Relaxed structures: Pm-3n Mo3Ga(100) on Pm-3m AuZn(100)

2 cells of Mo3Ga(100) on 5 of AuZn(100), with [01-1] along [012]; the film is strained by +0.6% and +0.6% in the plane and −0.1% along its normal. The learned potential PET-MAD placed the film on the substrate, for up to three pairs of terminations. DFT then relaxed up to 6 Å on each side of the interface, with the rest of the substrate held and the rest of the film rigid, and the same atoms of each slab alone.

The interface (20 Au, 10 Ga, 30 Mo and 20 Zn atoms), relaxed in r2SCAN+rVV10:
80
Lattice="3.1399 6.2797 0 -6.2797 3.1399 0 0 0 38.4" pbc="T T F"
Au -3.144 3.137 7.588
Au -0.004 3.137 7.588
Au -3.144 6.277 7.588
Au -0.004 6.277 7.588
Au 3.136 6.277 7.588
Zn -1.573 1.57 9
Zn -4.713 4.71 9
Zn -1.573 4.71 9
Zn 1.567 4.71 9
Zn -1.573 7.85 9
Au 0.002 0.003 10.656
Au -3.138 3.143 10.656
Au 0.002 3.143 10.656
Au -3.138 6.283 10.656
Au 0.002 6.283 10.656
Zn -1.57 1.573 12.201
Zn -4.71 4.713 12.201
Zn -1.57 4.713 12.201
Zn 1.57 4.713 12.201
Zn -1.57 7.852 12.201
Au -6.23 3.147 13.749
Au -3.173 3.1 13.652
Au -0.02 3.112 13.696
Au -3.199 6.36 13.664
Au 0.1 6.276 13.763
Zn -1.67 4.792 15.083
Zn -4.514 4.9 15.319
Zn -1.643 7.665 15.283
Zn -1.437 1.199 15.52
Zn 1.836 4.751 15.581
Au -2.972 2.981 16.471
Au -0.03 3.228 16.528
Au -5.732 3.255 16.882
Au -0.307 6.073 16.88
Zn 1.755 5.898 18.448
Zn -2.923 4.493 18.454
Au -2.533 7.117 18.496
Zn -3.29 1.669 18.723
Zn -0.989 2.381 18.726
Zn 1.349 3.18 18.71
Mo -5.31 3.608 19.648
Mo -0.543 5.164 19.634
Mo -2.554 3.209 20.917
Mo 2.149 4.778 20.931
Mo -3.332 5.552 20.907
Mo 1.402 7.122 20.92
Ga -1.369 7.518 20.93
Ga 0.2 2.816 20.955
Mo -5.277 3.592 22.064
Mo -0.578 5.175 22.059
Mo -2.537 7.134 23.34
Mo -0.973 2.421 23.353
Mo 1.384 3.206 23.353
Ga -2.932 4.387 23.355
Ga 1.777 5.954 23.362
Mo -0.187 7.914 23.356
Mo -5.287 3.599 24.564
Mo -0.581 5.171 24.562
Ga 0.204 2.815 25.795
Mo -2.542 3.208 25.796
Mo 2.167 4.777 25.796
Mo -3.328 5.562 25.795
Mo 1.382 7.133 25.795
Ga -1.366 7.525 25.795
Mo -5.289 3.601 27.044
Mo -0.58 5.171 27.044
Mo 1.373 3.204 28.25
Ga -2.935 4.385 28.151
Ga 1.775 5.955 28.151
Mo -0.197 7.914 28.25
Mo -0.964 2.426 28.253
Mo -2.534 7.136 28.253
Mo -5.288 3.6 29.581
Mo -0.579 5.17 29.581
Mo -2.538 3.213 30.433
Mo 2.172 4.783 30.433
Mo -3.324 5.561 30.433
Mo 1.386 7.131 30.433
Ga 0.21 2.816 30.781
Ga -1.36 7.525 30.781

The strained slab of Pm-3n Mo3Ga(100) alone (10 Ga and 30 Mo atoms), relaxed in r2SCAN+rVV10:
40
Lattice="3.1399 6.2797 0 -6.2797 3.1399 0 0 0 24" pbc="T T F"
Mo -5.925 3.389 6.452
Mo -0.055 5.34 6.488
Ga 0.218 2.799 7.473
Ga -1.362 7.539 7.457
Mo -2.534 3.261 7.712
Mo 2.173 4.736 7.686
Mo -3.283 5.52 7.713
Mo 1.359 7.162 7.687
Mo -5.244 3.608 8.726
Mo -0.606 5.16 8.76
Mo 1.389 3.206 10.046
Mo -0.182 7.914 10.044
Mo -0.96 2.422 10.055
Ga -2.929 4.382 10.109
Ga 1.788 5.954 10.072
Mo -2.528 7.133 10.051
Mo -5.287 3.597 11.27
Mo -0.562 5.172 11.286
Ga 0.213 2.814 12.503
Mo -2.533 3.206 12.504
Mo 2.176 4.776 12.504
Mo -3.319 5.561 12.503
Mo 1.391 7.131 12.503
Ga -1.357 7.524 12.503
Mo -5.28 3.599 13.752
Mo -0.57 5.169 13.752
Ga -2.925 4.384 14.859
Ga 1.784 5.954 14.859
Mo -0.955 2.425 14.961
Mo 1.382 3.203 14.958
Mo -2.525 7.135 14.961
Mo -0.188 7.913 14.958
Mo -5.279 3.598 16.289
Mo -0.569 5.168 16.289
Mo -2.528 3.212 17.142
Mo 2.181 4.781 17.142
Mo -3.315 5.56 17.142
Mo 1.395 7.13 17.142
Ga 0.219 2.814 17.489
Ga -1.351 7.524 17.489

The interface (20 Au, 10 Ga, 30 Mo and 20 Zn atoms), relaxed in r2SCAN+rVV10:
80
Lattice="3.1399 6.2797 0 -6.2797 3.1399 0 0 0 38.4" pbc="T T F"
Au -3.144 3.137 7.354
Au -0.004 3.137 7.354
Au -3.144 6.277 7.354
Au -0.004 6.277 7.354
Au 3.136 6.277 7.354
Zn -1.573 1.57 8.766
Zn -4.713 4.71 8.766
Zn -1.573 4.71 8.766
Zn 1.567 4.71 8.766
Zn -1.573 7.85 8.766
Au 0.002 0.003 10.422
Au -3.138 3.143 10.422
Au 0.002 3.143 10.422
Au -3.138 6.283 10.422
Au 0.002 6.283 10.422
Zn -1.57 1.573 11.966
Zn -4.71 4.713 11.966
Zn -1.57 4.713 11.966
Zn 1.57 4.713 11.966
Zn -1.57 7.852 11.966
Au -0.018 3.102 13.436
Au 0.021 6.339 13.446
Au 3.104 6.291 13.432
Au -3.127 3.149 13.521
Au -3.114 6.248 13.45
Zn 1.508 4.601 14.988
Zn -1.427 4.598 15.056
Zn -4.841 4.695 15.076
Zn -1.556 7.995 15.063
Zn -1.487 2.01 15.367
Au -3.131 6.063 16.321
Au 0.068 6.418 16.326
Au 3.024 6.296 16.419
Au -3.016 2.922 17.42
Au -0.041 2.444 17.712
Zn 1.583 4.541 17.716
Zn -1.2 4.779 17.834
Zn -1.909 7.712 17.9
Zn -3.872 5.138 18.642
Zn 1.035 6.955 18.678
Ga 0.128 1.312 20.107
Mo -1.864 3.32 20.13
Mo 0.491 4.115 20.137
Ga -1.452 6.064 20.129
Mo -4.18 2.499 20.21
Mo -3.405 7.989 20.175
Mo -3.796 5.253 21.253
Mo 0.904 6.825 21.262
Mo -0.258 2.504 22.524
Mo -5.773 3.303 22.545
Mo -1.064 4.869 22.542
Ga -3.002 2.909 22.583
Ga 1.684 4.473 22.573
Mo -1.829 7.218 22.557
Mo -3.809 5.264 23.732
Mo 0.912 6.828 23.736
Ga 0.123 1.338 24.993
Mo -4.196 2.515 24.992
Mo -1.841 3.3 24.993
Mo 0.514 4.085 24.992
Ga -1.447 6.048 24.993
Mo -3.41 8.01 24.993
Mo -3.802 5.264 26.189
Mo 0.907 6.834 26.189
Ga -3.014 2.909 27.418
Ga 1.695 4.479 27.418
Mo -0.267 2.51 27.459
Mo -5.765 3.306 27.462
Mo -1.055 4.876 27.462
Mo -1.837 7.22 27.459
Mo -3.801 5.264 28.702
Mo 0.909 6.834 28.702
Mo -4.176 2.525 29.834
Mo -1.857 3.299 29.833
Mo 0.534 4.095 29.834
Mo -3.427 8.009 29.833
Ga 0.125 1.34 29.98
Ga -1.445 6.05 29.98
Mo -3.785 5.233 30.987
Mo 0.925 6.803 30.987

The strained slab of Pm-3n Mo3Ga(100) alone (10 Ga and 30 Mo atoms), relaxed in r2SCAN+rVV10:
40
Lattice="3.1399 6.2797 0 -6.2797 3.1399 0 0 0 24" pbc="T T F"
Ga 0.131 1.35 6.533
Ga -1.438 6.06 6.533
Mo -4.222 2.516 6.792
Mo -1.795 3.323 6.791
Mo 0.488 4.086 6.792
Mo -3.365 8.033 6.791
Mo -3.793 5.275 7.668
Mo 0.917 6.845 7.668
Mo -0.253 2.511 9.058
Ga -3.006 2.921 9.11
Mo -5.76 3.331 9.058
Ga 1.703 4.491 9.11
Mo -1.05 4.901 9.058
Mo -1.824 7.221 9.058
Mo -3.792 5.275 10.222
Mo 0.918 6.845 10.222
Ga 0.133 1.351 11.498
Mo -4.186 2.529 11.498
Mo -1.83 3.314 11.498
Mo 0.524 4.099 11.498
Ga -1.437 6.061 11.498
Mo -3.4 8.024 11.498
Mo -3.792 5.278 12.694
Mo 0.918 6.848 12.694
Ga -3.004 2.922 13.923
Ga 1.706 4.492 13.923
Mo -0.257 2.524 13.965
Mo -5.755 3.32 13.967
Mo -1.045 4.89 13.967
Mo -1.827 7.234 13.965
Mo -3.791 5.277 15.207
Mo 0.919 6.847 15.207
Mo -4.166 2.539 16.339
Mo -1.847 3.313 16.338
Mo 0.544 4.109 16.339
Mo -3.417 8.022 16.338
Ga 0.135 1.354 16.485
Ga -1.435 6.064 16.485
Mo -3.775 5.247 17.492
Mo 0.935 6.817 17.492

The interface (20 Au, 10 Ga, 30 Mo and 20 Zn atoms), relaxed in r2SCAN+rVV10:
80
Lattice="3.1399 6.2797 0 -6.2797 3.1399 0 0 0 38.4" pbc="T T F"
Zn -1.574 1.569 7.553
Zn -4.714 4.709 7.553
Zn -1.574 4.709 7.553
Zn 1.566 4.709 7.553
Zn -1.574 7.849 7.553
Au -3.143 3.138 8.926
Au -0.003 3.138 8.926
Au -3.143 6.277 8.926
Au -0.003 6.277 8.926
Au 3.137 6.277 8.926
Zn -1.572 1.57 10.54
Zn -4.711 4.709 10.54
Zn -1.572 4.709 10.54
Zn 1.568 4.709 10.54
Zn -1.572 7.849 10.54
Au -3.142 3.137 12.074
Au -0.002 3.137 12.074
Au -3.142 6.277 12.074
Au -0.002 6.277 12.074
Au 3.138 6.277 12.074
Zn -1.523 4.566 13.628
Zn -4.782 4.733 13.606
Zn -1.472 7.903 13.633
Zn 1.492 4.726 13.651
Zn -1.669 1.584 13.775
Au -3.112 6.298 14.908
Au 0.019 0.066 15.184
Au -3.208 3.331 15.245
Au -0.152 6.04 15.278
Au -0.008 2.946 15.462
Zn -1.597 7.83 16.497
Zn 1.658 4.715 16.611
Zn -1.705 1.054 16.946
Zn -3.774 5.234 17.092
Zn -1.725 3.532 17.376
Au -5.683 3.826 18.194
Au -0.869 5.722 18.169
Au 0.584 3.395 18.556
Au -3.408 2.127 18.674
Au -3.012 7.432 18.683
Mo -3.293 4.778 19.714
Mo 1.434 6.282 19.715
Mo -5.224 2.821 20.929
Mo -0.534 4.396 20.93
Mo 0.291 1.981 20.981
Ga -2.394 2.422 20.963
Mo -1.274 6.704 20.961
Ga -4.083 7.102 21.005
Mo -3.251 4.755 22.114
Mo 1.453 6.33 22.11
Mo -3.64 2.005 23.365
Mo -1.286 2.785 23.393
Mo 1.059 3.57 23.398
Ga -5.603 3.955 23.389
Ga -0.893 5.536 23.385
Mo -2.859 7.498 23.378
Mo -3.25 4.754 24.603
Mo 1.457 6.325 24.607
Mo 0.28 2.006 25.832
Ga -2.468 2.398 25.832
Mo -5.215 2.791 25.832
Mo -0.505 4.36 25.832
Mo -1.29 6.715 25.832
Ga -4.038 7.108 25.832
Mo -3.252 4.754 27.08
Mo 1.458 6.323 27.08
Ga -5.607 3.968 28.188
Ga -0.897 5.538 28.188
Mo -3.636 2.009 28.29
Mo -1.3 2.787 28.287
Mo 1.074 3.579 28.29
Mo -2.869 7.497 28.287
Mo -3.251 4.753 29.617
Mo 1.459 6.322 29.617
Mo 0.284 2.005 30.47
Mo -5.21 2.796 30.47
Mo -0.5 4.366 30.47
Mo -1.286 6.715 30.47
Ga -2.462 2.399 30.818
Ga -4.032 7.108 30.818
